Relaxed point defects in Y2Mo3O12 (Pbcn)

Each is one defect in a periodic cell, named by the atoms that it adds and removes. Nearby atoms may have rearranged, and its site needn't be the most stable one. Unless it was free, the lattice is the bulk crystal's, which may come from another functional.

Mo in place of one Y atom (Mo13O48Y7, charge -3), relaxed in HSE06:
68
Lattice="0 10.0194 0 0 0 10.1281 13.9813 0 0" pbc="T T T"
O 10.651 3.052 0.222
O 10.323 8.142 0.23
Mo 1.539 2.466 0.278
Y 5.244 7.553 0.283
O 13.577 3.08 0.581
O 7.49 8.113 0.6
O 8.898 0.548 0.785
O 12.101 5.517 0.78
Mo 12.048 3.77 1.096
Mo 8.988 8.849 1.102
O 7.887 3.792 1.428
O 13.192 8.693 1.449
O 1.071 0.862 1.487
O 5.856 5.796 1.687
O 1.999 3.467 2.037
O 4.75 8.565 2.276
Mo 0.145 9.783 2.502
Mo 6.987 4.784 2.551
O 11.883 3.475 2.837
O 9.198 8.591 2.828
O 8.116 5.808 3.424
O 13.004 0.744 3.465
O 1.159 8.828 3.619
O 6.152 3.76 3.685
Mo 1.988 3.947 3.728
O 1.973 5.71 3.967
Mo 4.997 8.892 3.977
O 5.031 0.595 4.28
O 0.527 3.27 4.445
O 6.537 8.218 4.45
O 3.401 3.24 4.569
Y 8.654 7.541 4.739
Y 12.483 2.455 4.765
O 3.77 8.131 4.952
O 10.317 1.885 5.334
O 10.652 6.815 5.289
Y 5.261 2.54 5.433
Y 1.647 7.486 5.372
O 7.478 1.876 5.624
O 13.47 6.856 5.599
O 12.051 4.405 5.927
O 8.944 9.455 5.875
Mo 8.969 1.166 6.18
Mo 12.002 6.128 6.188
O 13.156 1.304 6.542
O 7.912 6.339 6.48
O 5.877 4.351 6.69
O 1.217 9.247 6.763
O 2.092 6.186 7.176
O 4.723 1.612 7.354
Mo 7.011 5.326 7.592
Mo 0.096 0.276 7.672
O 9.097 1.451 7.899
O 11.821 6.478 7.884
O 8.11 4.277 8.462
O 12.975 9.248 8.586
O 6.16 6.354 8.711
O 0.917 1.326 8.816
Mo 1.991 5.887 8.942
Mo 4.844 1.231 9.11
O 1.86 4.181 9.371
O 4.916 9.481 9.427
O 0.515 6.663 9.533
O 6.374 1.969 9.685
Y 8.558 2.509 9.842
O 3.404 6.601 9.796
O 3.418 1.872 9.933
Y 12.495 7.475 9.884
